Relaxed structures from a DFT study of GeH4 adsorbed on bare β-Ga2O3(010)

They can include metastable forms and reference structures, such as a clean host or a free molecule. Learned potentials proposed many of the starting structures, and made any amorphous part.

A slab (Ga48GeH4O72), relaxed in r2SCAN+rVV10 with the first 40 atoms held:
125
Lattice="11.595 0 0 -2.9132 11.8541 0 0 0 25" pbc="T T F"
O 1.456 0.069 5.014
O 7.253 0.069 5.014
O 1.499 3.641 5.036
O 7.296 3.641 5.036
O 4.134 3.983 5
O 9.931 3.983 5
O -1.263 7.878 5.001
O 4.535 7.878 5.001
O 1.372 8.219 5.035
O 7.17 8.219 5.035
O 1.415 11.791 5.014
O 7.213 11.791 5.014
Ga 1.415 1.8 5.404
Ga 7.213 1.8 5.404
Ga -0.049 4.481 5.366
Ga 5.748 4.481 5.366
Ga 2.92 7.38 5.366
Ga 8.718 7.38 5.366
Ga 1.456 10.06 5.404
Ga 7.253 10.06 5.404
Ga 4.34 0.983 6.488
Ga 10.137 0.983 6.488
Ga 3.006 4.064 6.47
Ga 8.803 4.064 6.47
Ga -0.135 7.796 6.471
Ga 5.663 7.796 6.471
Ga -1.469 10.877 6.488
Ga 4.329 10.877 6.488
O 0.099 5.854 6.574
O 5.896 5.854 6.574
O 2.772 6.006 6.574
O 8.57 6.006 6.574
O 0.068 2.008 6.723
O 5.866 2.008 6.723
O 2.818 2.07 6.684
O 8.616 2.07 6.684
O 0.053 9.79 6.684
O 5.85 9.79 6.684
O 2.803 9.852 6.723
O 8.6 9.852 6.723
O 4.292 0.012 8.097
O 7.291 0.002 8.088
O 10.087 0.004 8.088
O 1.562 3.878 8.125
O 7.356 3.878 8.129
O 4.186 4.074 8.056
O 9.982 4.07 8.059
O -1.316 7.786 8.056
O 4.483 7.791 8.059
O 1.309 7.982 8.125
O 7.109 7.982 8.129
O -1.421 11.848 8.097
Ga 1.327 1.902 8.245
Ga 7.122 1.908 8.245
Ga 0.008 4.917 8.193
Ga 5.805 4.924 8.195
Ga 2.863 6.943 8.193
Ga 8.661 6.936 8.195
Ga 1.544 9.958 8.245
Ga 7.344 9.952 8.245
Ga 3.003 4.031 9.544
Ga -0.132 7.829 9.545
Ga 4.317 1.02 9.616
Ga 10.119 1.01 9.599
Ga 8.802 4.018 9.552
Ga 5.664 7.842 9.552
Ga -1.447 10.84 9.617
Ga 4.347 10.85 9.599
O 0.138 1.871 9.736
O 5.941 1.861 9.738
O 2.764 2.061 9.671
O 8.566 2.054 9.67
O 0.04 5.923 9.706
O 2.83 5.938 9.706
O 5.838 5.937 9.706
O 8.628 5.923 9.706
O 0.107 9.8 9.672
O 5.899 9.806 9.67
O 2.732 9.99 9.736
O 8.525 9.999 9.738
O 1.505 3.864 11.123
O 4.26 3.946 11.052
O 7.302 3.859 11.117
O 10.061 3.92 11.084
O -1.39 7.914 11.052
O 4.404 7.941 11.084
O 1.364 7.997 11.123
O 7.163 8.001 11.117
O 4.225 0.061 11.218
O 10.027 0.08 11.222
O -1.355 11.8 11.217
O 4.438 11.78 11.223
Ga 1.323 1.881 11.32
Ga 7.093 1.869 11.332
Ga -0.012 4.957 11.314
Ga 5.786 4.955 11.304
Ga 2.881 6.904 11.314
Ga 8.679 6.906 11.304
Ga 1.546 9.979 11.32
Ga 7.372 9.991 11.332
Ga 10.17 1.468 12.413
Ga 2.934 4.125 12.379
Ga 8.704 4.135 12.391
Ga -0.064 7.736 12.381
Ga 5.76 7.725 12.391
Ga 4.295 10.391 12.413
Ga 4.366 1.348 12.517
Ga -1.496 10.513 12.517
O 0.201 1.918 12.807
O 5.971 1.95 12.798
O 2.843 2.296 12.761
O 8.625 2.298 12.774
O 2.876 5.854 12.786
O 8.667 5.865 12.784
O -0.005 6.007 12.786
O 5.799 5.995 12.784
O 0.027 9.566 12.763
O 5.84 9.562 12.774
O 2.67 9.941 12.807
O 8.494 9.909 12.798
H 4.13 0.111 14.075
H -1.268 11.764 14.064
Ge 2.883 0.017 14.991
H 2.725 1.295 15.785
H 0.119 10.605 15.805

A slab (Ga48GeH4O72), relaxed in r2SCAN+rVV10 with the first 40 atoms held:
125
Lattice="11.595 0 0 -2.9132 11.8541 0 0 0 25" pbc="T T F"
O 1.456 0.069 5.014
O 7.253 0.069 5.014
O 1.499 3.641 5.036
O 7.296 3.641 5.036
O 4.134 3.983 5
O 9.931 3.983 5
O -1.263 7.878 5.001
O 4.535 7.878 5.001
O 1.372 8.219 5.035
O 7.17 8.219 5.035
O 1.415 11.791 5.014
O 7.213 11.791 5.014
Ga 1.415 1.8 5.404
Ga 7.213 1.8 5.404
Ga -0.049 4.481 5.366
Ga 5.748 4.481 5.366
Ga 2.92 7.38 5.366
Ga 8.718 7.38 5.366
Ga 1.456 10.06 5.404
Ga 7.253 10.06 5.404
Ga 4.34 0.983 6.488
Ga 10.137 0.983 6.488
Ga 3.006 4.064 6.47
Ga 8.803 4.064 6.47
Ga -0.135 7.796 6.471
Ga 5.663 7.796 6.471
Ga -1.469 10.877 6.488
Ga 4.329 10.877 6.488
O 0.099 5.854 6.574
O 5.896 5.854 6.574
O 2.772 6.006 6.574
O 8.57 6.006 6.574
O 0.068 2.008 6.723
O 5.866 2.008 6.723
O 2.818 2.07 6.684
O 8.616 2.07 6.684
O 0.053 9.79 6.684
O 5.85 9.79 6.684
O 2.803 9.852 6.723
O 8.6 9.852 6.723
O 4.294 0.012 8.103
O 7.293 0.001 8.087
O 10.089 0.002 8.088
O 1.557 3.878 8.127
O 7.355 3.881 8.128
O 4.182 4.074 8.054
O 9.981 4.072 8.06
O -1.317 7.787 8.06
O 4.484 7.793 8.06
O 1.305 7.983 8.125
O 7.109 7.983 8.129
O -1.418 11.851 8.09
Ga 1.328 1.905 8.248
Ga 7.124 1.909 8.247
Ga 0.005 4.921 8.195
Ga 5.801 4.922 8.195
Ga 2.862 6.946 8.191
Ga 8.659 6.935 8.196
Ga 1.544 9.959 8.241
Ga 7.344 9.952 8.243
Ga 2.997 4.027 9.545
Ga -0.134 7.828 9.549
Ga 4.318 1.019 9.631
Ga 10.118 1.012 9.6
Ga 8.798 4.017 9.552
Ga 5.663 7.839 9.552
Ga -1.448 10.848 9.603
Ga 4.345 10.854 9.598
O 0.148 1.848 9.744
O 5.942 1.857 9.738
O 2.764 2.051 9.668
O 8.568 2.054 9.661
O 0.029 5.924 9.714
O 2.824 5.938 9.7
O 5.84 5.937 9.704
O 8.634 5.927 9.71
O 0.104 9.796 9.675
O 5.899 9.807 9.677
O 2.738 9.976 9.73
O 8.527 9.997 9.738
O 4.258 3.957 11.037
O 1.509 3.857 11.11
O 7.301 3.858 11.113
O 10.056 3.913 11.081
O -1.392 7.939 11.079
O 4.403 7.938 11.087
O 1.365 7.988 11.124
O 7.16 7.997 11.114
O 4.232 0.038 11.22
O 10.013 0.076 11.22
O -1.353 11.764 11.232
O 4.424 11.775 11.227
Ga 1.333 1.862 11.338
Ga 7.067 1.872 11.345
Ga -0.009 4.935 11.313
Ga 5.785 4.951 11.302
Ga 2.886 6.889 11.312
Ga 8.68 6.906 11.308
Ga 1.55 9.969 11.304
Ga 7.347 9.992 11.323
Ga 10.16 1.462 12.415
Ga 2.94 4.104 12.373
Ga 8.702 4.129 12.39
Ga -0.045 7.71 12.393
Ga 5.762 7.716 12.393
Ga -1.511 10.374 12.417
Ga 4.294 10.374 12.399
Ga 4.342 1.273 12.583
O 2.834 2.273 12.724
O 0.183 1.937 12.796
O 5.933 1.962 12.789
O 8.609 2.291 12.771
O 2.874 5.836 12.781
O 8.669 5.86 12.782
O -0.007 5.983 12.788
O 5.8 5.988 12.784
O 0.033 9.542 12.795
O 5.835 9.552 12.779
O 2.668 9.918 12.8
O 8.465 9.904 12.799
H 3.999 0.127 14.004
H 3.381 11.652 14.952
Ge 1.91 11.433 15.231
H 1.479 9.998 15.4
H 4.351 0.485 16.362

A slab (Ga48GeH4O72), relaxed in r2SCAN+rVV10 with the first 40 atoms held:
125
Lattice="11.595 0 0 -2.9132 11.8541 0 0 0 25" pbc="T T F"
O 1.456 0.069 5.014
O 7.253 0.069 5.014
O 1.499 3.641 5.036
O 7.296 3.641 5.036
O 4.134 3.983 5
O 9.931 3.983 5
O -1.263 7.878 5.001
O 4.535 7.878 5.001
O 1.372 8.219 5.035
O 7.17 8.219 5.035
O 1.415 11.791 5.014
O 7.213 11.791 5.014
Ga 1.415 1.8 5.404
Ga 7.213 1.8 5.404
Ga -0.049 4.481 5.366
Ga 5.748 4.481 5.366
Ga 2.92 7.38 5.366
Ga 8.718 7.38 5.366
Ga 1.456 10.06 5.404
Ga 7.253 10.06 5.404
Ga 4.34 0.983 6.488
Ga 10.137 0.983 6.488
Ga 3.006 4.064 6.47
Ga 8.803 4.064 6.47
Ga -0.135 7.796 6.471
Ga 5.663 7.796 6.471
Ga -1.469 10.877 6.488
Ga 4.329 10.877 6.488
O 0.099 5.854 6.574
O 5.896 5.854 6.574
O 2.772 6.006 6.574
O 8.57 6.006 6.574
O 0.068 2.008 6.723
O 5.866 2.008 6.723
O 2.818 2.07 6.684
O 8.616 2.07 6.684
O 0.053 9.79 6.684
O 5.85 9.79 6.684
O 2.803 9.852 6.723
O 8.6 9.852 6.723
O 4.29 0.007 8.089
O 7.292 -0.001 8.089
O 10.089 0.01 8.097
O 1.563 3.878 8.123
O 7.356 3.874 8.129
O 4.184 4.069 8.061
O 9.981 4.069 8.055
O -1.313 7.79 8.055
O 4.484 7.791 8.061
O 1.313 7.985 8.129
O 7.105 7.982 8.123
O -1.42 11.85 8.097
Ga 1.328 1.904 8.24
Ga 7.125 1.905 8.246
Ga 0.006 4.916 8.191
Ga 5.803 4.919 8.194
Ga 2.865 6.941 8.194
Ga 8.662 6.944 8.191
Ga 1.544 9.955 8.246
Ga 7.341 9.956 8.24
Ga 8.799 4.026 9.547
Ga -0.131 7.834 9.547
Ga 4.32 1.012 9.602
Ga 10.121 1.011 9.619
Ga 3 4.029 9.553
Ga 5.668 7.83 9.553
Ga -1.453 10.848 9.62
Ga 4.348 10.848 9.602
O 0.14 1.873 9.728
O 5.944 1.852 9.742
O 8.566 2.049 9.677
O 2.766 2.056 9.672
O 0.05 5.928 9.698
O 2.844 5.937 9.71
O 5.824 5.922 9.71
O 8.619 5.931 9.698
O 0.103 9.811 9.677
O 5.903 9.804 9.672
O 2.724 10.008 9.742
O 8.528 9.987 9.728
O 1.521 3.88 11.1
O 4.264 3.913 11.081
O 7.309 3.857 11.115
O 10.057 3.95 11.054
O -1.388 7.909 11.053
O 4.404 7.947 11.081
O 1.359 8.003 11.115
O 7.147 7.979 11.1
O 4.212 0.088 11.227
O 10.053 0.059 11.236
O -1.385 11.802 11.236
O 4.457 11.772 11.227
Ga 1.308 1.896 11.307
Ga 7.129 1.863 11.33
Ga 5.79 4.942 11.311
Ga -0.011 4.959 11.305
Ga 2.878 6.918 11.311
Ga 8.679 6.901 11.304
Ga 1.538 9.997 11.33
Ga 7.361 9.964 11.308
Ga 4.375 1.478 12.415
Ga 2.914 4.143 12.392
Ga 8.726 4.126 12.381
Ga -0.058 7.734 12.381
Ga 5.754 7.718 12.392
Ga 4.294 10.382 12.415
Ga 10.17 1.389 12.494
Ga -1.501 10.475 12.498
O 5.996 1.939 12.798
O 0.17 2.04 12.759
O 2.827 2.307 12.783
O 8.637 2.291 12.759
O 2.877 5.871 12.786
O 8.665 5.857 12.781
O 0.003 6.004 12.781
O 5.792 5.989 12.785
O 0.031 9.57 12.758
O 5.842 9.553 12.782
O 8.5 9.818 12.758
O 2.672 9.921 12.798
H 10.325 0.145 14.128
H -1.645 11.715 14.119
Ge 0.002 0.009 15.004
H 0.181 1.277 15.818
H 8.517 10.602 15.829

A slab (Ga48GeH4O72), relaxed in r2SCAN+rVV10 with the first 40 atoms held:
125
Lattice="11.595 0 0 -2.9132 11.8541 0 0 0 25" pbc="T T F"
O 1.456 0.069 5.014
O 7.253 0.069 5.014
O 1.499 3.641 5.036
O 7.296 3.641 5.036
O 4.134 3.983 5
O 9.931 3.983 5
O -1.263 7.878 5.001
O 4.535 7.878 5.001
O 1.372 8.219 5.035
O 7.17 8.219 5.035
O 1.415 11.791 5.014
O 7.213 11.791 5.014
Ga 1.415 1.8 5.404
Ga 7.213 1.8 5.404
Ga -0.049 4.481 5.366
Ga 5.748 4.481 5.366
Ga 2.92 7.38 5.366
Ga 8.718 7.38 5.366
Ga 1.456 10.06 5.404
Ga 7.253 10.06 5.404
Ga 4.34 0.983 6.488
Ga 10.137 0.983 6.488
Ga 3.006 4.064 6.47
Ga 8.803 4.064 6.47
Ga -0.135 7.796 6.471
Ga 5.663 7.796 6.471
Ga -1.469 10.877 6.488
Ga 4.329 10.877 6.488
O 0.099 5.854 6.574
O 5.896 5.854 6.574
O 2.772 6.006 6.574
O 8.57 6.006 6.574
O 0.068 2.008 6.723
O 5.866 2.008 6.723
O 2.818 2.07 6.684
O 8.616 2.07 6.684
O 0.053 9.79 6.684
O 5.85 9.79 6.684
O 2.803 9.852 6.723
O 8.6 9.852 6.723
O 4.202 4.065 8.046
O 9.988 4.07 8.046
O 4.284 0.004 8.086
O 10.099 0.026 8.118
O 1.562 3.873 8.14
O 7.361 3.877 8.114
O -1.31 7.792 8.052
O 4.475 7.778 8.059
O 1.319 7.985 8.132
O 7.099 7.981 8.116
O 4.376 11.848 8.093
O -1.422 11.851 8.102
Ga 1.312 1.899 8.241
Ga 7.128 1.901 8.246
Ga 0.006 4.92 8.192
Ga 5.82 4.926 8.191
Ga 2.86 6.927 8.202
Ga 8.66 6.956 8.186
Ga 1.552 9.953 8.248
Ga 7.336 9.969 8.247
Ga 3.033 4.011 9.521
Ga 8.798 4.029 9.532
Ga -0.131 7.846 9.543
Ga 5.665 7.833 9.544
Ga 4.321 1.009 9.594
Ga -1.451 10.834 9.617
Ga 4.361 10.847 9.613
Ga 10.096 1.009 9.676
O 0.123 1.872 9.747
O 5.939 1.854 9.741
O 2.76 2.064 9.672
O 8.556 2.055 9.658
O 0.076 5.945 9.69
O 2.833 5.905 9.719
O 5.812 5.921 9.712
O 8.619 5.937 9.684
O 0.107 9.808 9.673
O 5.9 9.788 9.657
O 2.731 10.014 9.745
O 8.546 9.954 9.722
O 10.071 3.982 11.013
O 4.242 3.896 11.081
O 7.305 3.874 11.081
O -1.375 7.894 11.058
O 4.414 7.926 11.074
O 1.382 8.006 11.122
O 7.18 7.979 11.119
O 10.075 0.01 11.232
O 4.21 0.083 11.219
O 1.42 3.817 11.206
O -1.375 11.817 11.22
O 4.468 11.778 11.239
Ga 1.26 1.866 11.277
Ga 7.152 1.881 11.33
Ga 5.786 4.931 11.309
Ga -0.035 5.009 11.3
Ga 2.889 6.91 11.312
Ga 8.693 6.876 11.304
Ga 7.419 9.948 11.33
Ga 1.579 9.994 11.342
Ga 8.75 4.092 12.345
Ga 4.373 1.479 12.385
Ga 2.885 4.135 12.37
Ga 5.767 7.703 12.386
Ga -0.045 7.754 12.383
Ga 4.342 10.4 12.449
Ga -1.446 10.533 12.543
O 8.657 2.277 12.625
O 0.071 9.586 12.744
Ga 9.887 0.921 12.841
O 5.973 1.988 12.781
O 2.782 2.271 12.757
O 8.68 5.819 12.772
O 2.87 5.855 12.784
O 0.015 6.025 12.795
O 5.782 5.975 12.782
O 5.87 9.525 12.776
O 2.712 9.938 12.808
O 8.55 9.901 12.8
O 0.081 1.701 12.922
H -1.066 11.851 14.022
H 9.531 0.062 14.064
Ge 0.92 1.212 14.435
H 1.724 2.318 15.08
H -0.141 0.617 15.346
